Relaxed structures: Im-3m Ta(110) on Pmc21 AlInN2(100) [wurtzite (11-20)]

12 cells of Ta(110) on 3 of AlInN2(100), with [1-1-1] along [010]; the film is strained by +1.0% and −0.2% in the plane and −0.4% along its normal. The learned potential PET-MAD placed the film on the substrate, for up to three pairs of terminations. DFT then relaxed up to 6 Å on each side of the interface, with the rest of the substrate held and the rest of the film rigid, and the same atoms of each slab alone.

The interface (Al36In36N72Ta60), relaxed in r2SCAN+rVV10:
204
Lattice="0 5.7621 0 -16.1045 0 0 0 0 43.2" pbc="T T F"
N -14.281 2.096 6.714
N -8.913 2.096 6.714
N -3.545 2.096 6.714
N -11.597 3.668 6.713
N -6.228 3.668 6.713
N -0.86 3.668 6.713
Al -16.03 2.176 7.027
Al -10.662 2.176 7.027
Al -5.294 2.176 7.027
Al -13.345 3.588 7.028
Al -7.977 3.588 7.028
Al -2.609 3.588 7.028
In -13.446 0.976 8.298
In -8.078 0.976 8.298
In -2.71 0.976 8.298
In -10.763 4.79 8.299
In -5.394 4.79 8.299
In -0.026 4.79 8.299
N -11.272 1.093 8.42
N -5.904 1.093 8.42
N -0.536 1.093 8.42
N -13.955 4.671 8.421
N -8.587 4.671 8.421
N -3.219 4.671 8.421
N -14.203 2.084 10.009
N -8.835 2.084 10.009
N -3.467 2.084 10.009
N -11.517 3.679 10.008
N -6.149 3.679 10.008
N -0.781 3.679 10.008
Al -16.089 1.969 10.057
Al -10.721 1.969 10.057
Al -5.353 1.969 10.057
Al -13.404 3.794 10.056
Al -8.036 3.794 10.056
Al -2.668 3.794 10.056
In -13.416 1.014 11.669
In -8.048 1.014 11.669
In -2.68 1.014 11.669
N -11.235 1.093 11.669
N -5.867 1.093 11.669
N -0.499 1.093 11.669
In -16.101 4.748 11.669
N -13.919 4.669 11.669
In -10.732 4.748 11.669
N -8.551 4.669 11.669
In -5.364 4.748 11.669
N -3.183 4.669 11.669
Al -16.093 1.957 13.313
Al -10.725 1.957 13.313
Al -5.357 1.957 13.313
N -14.217 2.109 13.313
N -8.849 2.109 13.313
N -3.481 2.109 13.313
N -11.533 3.653 13.313
N -6.164 3.653 13.313
N -0.796 3.653 13.313
Al -13.409 3.805 13.313
Al -8.041 3.805 13.313
Al -2.673 3.805 13.313
In -13.416 1.014 14.957
In -8.048 1.014 14.957
In -2.68 1.014 14.957
N -11.235 1.093 14.957
N -5.867 1.093 14.957
N -0.499 1.093 14.957
In -16.101 4.748 14.957
N -13.919 4.669 14.957
In -10.732 4.748 14.957
N -8.551 4.669 14.957
In -5.364 4.748 14.957
N -3.183 4.669 14.957
Al -16.093 1.957 16.601
Al -10.725 1.957 16.601
Al -5.357 1.957 16.601
N -14.217 2.109 16.601
N -8.849 2.109 16.601
N -3.481 2.109 16.601
N -11.533 3.653 16.601
N -6.164 3.653 16.601
N -0.796 3.653 16.601
Al -13.409 3.805 16.601
Al -8.041 3.805 16.601
Al -2.673 3.805 16.601
In -13.416 1.014 18.245
In -8.048 1.014 18.245
In -2.68 1.014 18.245
N -11.235 1.093 18.245
N -5.867 1.093 18.245
N -0.499 1.093 18.245
In -16.101 4.748 18.245
N -13.919 4.669 18.245
In -10.732 4.748 18.245
N -8.551 4.669 18.245
In -5.364 4.748 18.245
N -3.183 4.669 18.245
Al -16.093 1.957 19.89
Al -10.725 1.957 19.89
Al -5.357 1.957 19.89
N -14.217 2.109 19.89
N -8.849 2.109 19.89
N -3.481 2.109 19.89
N -11.533 3.653 19.89
N -6.164 3.653 19.89
N -0.796 3.653 19.89
Al -13.409 3.805 19.89
Al -8.041 3.805 19.89
Al -2.673 3.805 19.89
In -2.677 1.001 21.537
N -0.501 1.036 21.492
N -11.25 1.085 21.522
N -5.891 1.091 21.504
N -13.927 4.673 21.529
In -10.749 4.746 21.549
N -8.572 4.722 21.493
N -3.195 4.673 21.506
In -5.369 4.763 21.54
In -13.43 1.014 21.55
In -8.065 1.053 21.568
In -0.001 4.703 21.571
Al -0.03 1.833 23.149
Al -5.372 1.956 23.116
Al -2.709 3.804 23.134
Al -8.07 3.924 23.137
Al -10.761 1.929 23.165
N -14.263 2.132 23.179
N -3.503 2.11 23.15
N -8.896 2.229 23.165
N -0.84 3.532 23.16
N -11.566 3.627 23.184
N -6.207 3.648 23.154
Al -13.438 3.834 23.178
N -0.522 0.856 24.711
N -5.85 1.085 24.703
N -3.255 4.69 24.698
N -8.518 4.901 24.719
N -11.246 1.009 24.755
N -13.926 4.718 24.78
In -13.564 1.202 24.915
In -2.853 1.198 24.934
In -8.149 1.408 24.932
In -0.109 4.324 24.949
In -10.784 4.538 24.904
In -5.589 4.575 24.93
Ta -0.484 0.698 26.682
Ta -11.267 0.915 26.743
Ta -5.77 1.178 26.666
Ta -3.214 4.596 26.652
Ta -8.548 5.067 26.727
Ta -13.913 4.834 26.771
Ta -13.973 2.081 27.533
Ta -8.528 2.428 27.541
Ta -11.28 3.645 27.507
Ta -3.071 1.74 27.629
Ta -0.589 3.31 27.55
Ta -5.998 4.028 27.61
Ta -12.595 0.003 29.45
Ta -7.197 0.846 29.41
Ta -1.883 4.909 29.415
Ta -4.537 0.003 29.471
Ta -9.903 4.793 29.539
Ta -15.289 0.966 29.573
Ta -4.548 2.888 29.633
Ta -10.028 1.877 29.654
Ta -12.603 2.886 29.69
Ta -15.173 3.897 29.661
Ta -1.756 1.984 29.805
Ta -7.345 3.773 29.783
Ta -8.57 0.004 31.918
Ta -0.518 0.004 31.918
Ta -11.254 0.965 31.918
Ta -3.202 0.965 31.918
Ta -13.938 1.925 31.918
Ta -5.886 1.925 31.918
Ta -8.57 2.885 31.918
Ta -0.518 2.885 31.918
Ta -11.254 3.846 31.918
Ta -3.202 3.846 31.918
Ta -13.938 4.806 31.918
Ta -5.886 4.806 31.918
Ta -12.597 0.005 34.274
Ta -4.544 0.005 34.274
Ta -15.28 0.965 34.274
Ta -7.228 0.965 34.274
Ta -9.912 1.925 34.274
Ta -1.86 1.925 34.274
Ta -12.597 2.886 34.274
Ta -4.544 2.886 34.274
Ta -15.28 3.846 34.274
Ta -7.228 3.846 34.274
Ta -9.912 4.806 34.274
Ta -1.86 4.806 34.274
Ta -8.571 0.001 36.47
Ta -0.518 0.001 36.47
Ta -11.255 0.962 36.47
Ta -3.202 0.962 36.47
Ta -13.939 1.922 36.47
Ta -5.887 1.922 36.47
Ta -8.571 2.882 36.47
Ta -0.518 2.882 36.47
Ta -11.255 3.843 36.47
Ta -3.202 3.843 36.47
Ta -13.939 4.803 36.47
Ta -5.887 4.803 36.47

The strained slab of Im-3m Ta(110) alone (Ta60), relaxed in r2SCAN+rVV10:
60
Lattice="0 5.7621 0 -16.1045 0 0 0 0 22.4" pbc="T T F"
Ta -11.246 0.954 6.686
Ta -3.194 0.954 6.686
Ta -13.93 1.915 6.686
Ta -5.878 1.915 6.686
Ta -8.562 2.875 6.686
Ta -0.51 2.875 6.686
Ta -11.246 3.835 6.686
Ta -3.193 3.835 6.686
Ta -13.93 4.796 6.686
Ta -5.877 4.795 6.686
Ta -8.562 5.756 6.686
Ta -0.51 5.756 6.686
Ta -15.272 0.954 8.887
Ta -7.22 0.954 8.887
Ta -9.904 1.914 8.887
Ta -1.852 1.914 8.887
Ta -12.588 2.875 8.887
Ta -4.536 2.874 8.887
Ta -15.272 3.835 8.887
Ta -7.22 3.835 8.887
Ta -9.904 4.795 8.887
Ta -1.852 4.795 8.887
Ta -12.588 5.756 8.887
Ta -4.536 5.756 8.887
Ta -11.246 0.954 11.201
Ta -3.194 0.954 11.201
Ta -13.93 1.915 11.201
Ta -5.878 1.915 11.201
Ta -8.562 2.875 11.201
Ta -0.51 2.875 11.201
Ta -11.246 3.835 11.201
Ta -3.194 3.835 11.201
Ta -13.93 4.796 11.201
Ta -5.878 4.796 11.201
Ta -8.562 5.756 11.201
Ta -0.51 5.756 11.201
Ta -15.272 0.955 13.557
Ta -7.22 0.955 13.557
Ta -9.904 1.915 13.557
Ta -1.852 1.915 13.557
Ta -12.588 2.875 13.557
Ta -4.536 2.875 13.557
Ta -15.272 3.836 13.557
Ta -7.22 3.836 13.557
Ta -9.904 4.796 13.557
Ta -1.852 4.796 13.557
Ta -12.588 5.756 13.557
Ta -4.536 5.756 13.557
Ta -11.247 0.951 15.753
Ta -3.195 0.951 15.753
Ta -13.931 1.911 15.753
Ta -5.879 1.911 15.753
Ta -8.563 2.872 15.753
Ta -0.51 2.872 15.753
Ta -11.247 3.832 15.753
Ta -3.195 3.832 15.753
Ta -13.931 4.793 15.753
Ta -5.879 4.793 15.753
Ta -8.563 5.753 15.753
Ta -0.51 5.753 15.753

The interface (Al36In36N72Ta60), relaxed in r2SCAN+rVV10:
204
Lattice="0 5.7621 0 -16.1045 0 0 0 0 43.2" pbc="T T F"
N -11.294 1.071 7.021
N -5.926 1.071 7.021
N -0.557 1.071 7.021
N -13.979 4.695 7.024
N -8.611 4.695 7.024
N -3.243 4.695 7.024
In -13.349 0.914 7.063
In -7.981 0.914 7.063
In -2.613 0.914 7.063
In -16.035 4.851 7.061
In -10.666 4.851 7.061
In -5.298 4.851 7.061
Al -10.748 1.951 8.583
Al -5.379 1.951 8.583
Al -0.011 1.951 8.583
N -14.235 2.113 8.567
N -8.867 2.113 8.567
N -3.499 2.113 8.567
N -11.55 3.653 8.566
N -6.182 3.653 8.566
N -0.814 3.653 8.566
Al -13.431 3.813 8.583
Al -8.063 3.813 8.583
Al -2.695 3.813 8.583
In -13.43 1.01 10.246
In -8.062 1.01 10.246
In -2.693 1.01 10.246
N -11.246 1.095 10.249
N -5.878 1.095 10.249
N -0.51 1.095 10.249
In -10.745 4.753 10.247
In -5.377 4.753 10.247
In -0.009 4.753 10.247
N -13.929 4.669 10.251
N -8.561 4.669 10.251
N -3.193 4.669 10.251
Al -16.093 1.957 11.882
Al -10.725 1.957 11.882
Al -5.357 1.957 11.882
N -14.217 2.109 11.882
N -8.849 2.109 11.882
N -3.481 2.109 11.882
N -11.533 3.653 11.882
N -6.164 3.653 11.882
N -0.796 3.653 11.882
Al -13.409 3.805 11.882
Al -8.041 3.805 11.882
Al -2.673 3.805 11.882
In -13.416 1.014 13.526
In -8.048 1.014 13.526
In -2.68 1.014 13.526
N -11.235 1.093 13.526
N -5.867 1.093 13.526
N -0.499 1.093 13.526
In -16.101 4.748 13.526
N -13.919 4.669 13.526
In -10.732 4.748 13.526
N -8.551 4.669 13.526
In -5.364 4.748 13.526
N -3.183 4.669 13.526
Al -16.093 1.957 15.17
Al -10.725 1.957 15.17
Al -5.357 1.957 15.17
N -14.217 2.109 15.17
N -8.849 2.109 15.17
N -3.481 2.109 15.17
N -11.533 3.653 15.17
N -6.164 3.653 15.17
N -0.796 3.653 15.17
Al -13.409 3.805 15.17
Al -8.041 3.805 15.17
Al -2.673 3.805 15.17
In -13.416 1.014 16.814
In -8.048 1.014 16.814
In -2.68 1.014 16.814
N -11.235 1.093 16.814
N -5.867 1.093 16.814
N -0.499 1.093 16.814
In -16.101 4.748 16.814
N -13.919 4.669 16.814
In -10.732 4.748 16.814
N -8.551 4.669 16.814
In -5.364 4.748 16.814
N -3.183 4.669 16.814
Al -16.093 1.957 18.458
Al -10.725 1.957 18.458
Al -5.357 1.957 18.458
N -14.217 2.109 18.458
N -8.849 2.109 18.458
N -3.481 2.109 18.458
N -11.533 3.653 18.458
N -6.164 3.653 18.458
N -0.796 3.653 18.458
Al -13.409 3.805 18.458
Al -8.041 3.805 18.458
Al -2.673 3.805 18.458
In -13.416 1.014 20.102
In -8.048 1.014 20.102
In -2.68 1.014 20.102
N -11.235 1.093 20.102
N -5.867 1.093 20.102
N -0.499 1.093 20.102
In -16.101 4.748 20.102
N -13.919 4.669 20.102
In -10.732 4.748 20.102
N -8.551 4.669 20.102
In -5.364 4.748 20.102
N -3.183 4.669 20.102
Al -16.09 1.938 21.718
Al -10.728 1.966 21.703
Al -5.358 2.008 21.697
Al -13.408 3.756 21.721
Al -8.052 3.809 21.713
Al -2.662 3.813 21.688
N -14.196 2.043 21.81
N -8.845 2.103 21.786
N -3.474 2.116 21.797
N -0.782 3.642 21.76
N -11.517 3.675 21.814
N -6.164 3.714 21.808
N -3.276 4.814 23.172
N -11.285 1.044 23.254
N -0.536 0.981 23.25
N -5.982 1.16 23.261
N -13.956 4.581 23.33
N -8.642 4.719 23.255
In -13.469 0.92 23.518
In -8.132 1.048 23.514
In -0.041 4.666 23.508
In -5.421 4.861 23.488
In -2.712 1.12 23.567
In -10.825 4.711 23.591
Al -2.797 4.002 24.729
Al -10.757 1.8 24.85
Al -5.571 2.081 24.804
Al -0.152 1.67 24.932
N -1.038 3.372 24.93
Al -8.207 4.058 24.913
Al -13.614 3.737 24.963
N -14.329 1.954 25.25
N -3.766 2.41 25.187
N -8.892 2.243 25.278
N -6.325 3.817 25.299
N -11.693 3.37 25.375
Ta -9.543 0.543 26.922
Ta -4.326 4.123 26.926
Ta -4.239 1.237 26.961
Ta -12.36 1.668 26.958
Ta -7.058 2.341 26.96
Ta -1.552 3.21 26.964
Ta -9.754 3.475 27
Ta -6.857 5.281 26.974
Ta -14.88 5.508 27.019
Ta -1.546 0.342 27.088
Ta -12.268 4.628 27.075
Ta -14.988 2.664 27.183
Ta -5.616 0.444 29.315
Ta -13.649 0.61 29.309
Ta -8.296 1.46 29.301
Ta -2.955 2.339 29.296
Ta -10.977 2.499 29.309
Ta -5.616 3.321 29.289
Ta -8.276 4.34 29.289
Ta -0.239 4.38 29.287
Ta -2.949 5.226 29.29
Ta -10.919 5.396 29.32
Ta -0.265 1.485 29.353
Ta -13.636 3.503 29.374
Ta -9.624 0.507 31.609
Ta -1.572 0.507 31.609
Ta -12.309 1.467 31.609
Ta -4.256 1.467 31.609
Ta -14.993 2.428 31.609
Ta -6.941 2.428 31.609
Ta -9.624 3.388 31.609
Ta -1.572 3.388 31.609
Ta -12.309 4.348 31.609
Ta -4.256 4.348 31.609
Ta -14.993 5.309 31.609
Ta -6.941 5.309 31.609
Ta -13.651 0.507 33.966
Ta -5.599 0.507 33.966
Ta -8.283 1.468 33.966
Ta -0.231 1.468 33.966
Ta -10.967 2.428 33.966
Ta -2.915 2.428 33.966
Ta -13.651 3.388 33.966
Ta -5.599 3.388 33.966
Ta -8.283 4.349 33.966
Ta -0.231 4.349 33.966
Ta -10.967 5.309 33.966
Ta -2.915 5.309 33.966
Ta -9.625 0.504 36.162
Ta -1.573 0.504 36.162
Ta -12.309 1.464 36.162
Ta -4.257 1.464 36.162
Ta -14.994 2.425 36.162
Ta -6.941 2.425 36.162
Ta -9.625 3.385 36.162
Ta -1.573 3.385 36.162
Ta -12.309 4.345 36.162
Ta -4.257 4.345 36.162
Ta -14.994 5.306 36.162
Ta -6.941 5.306 36.162
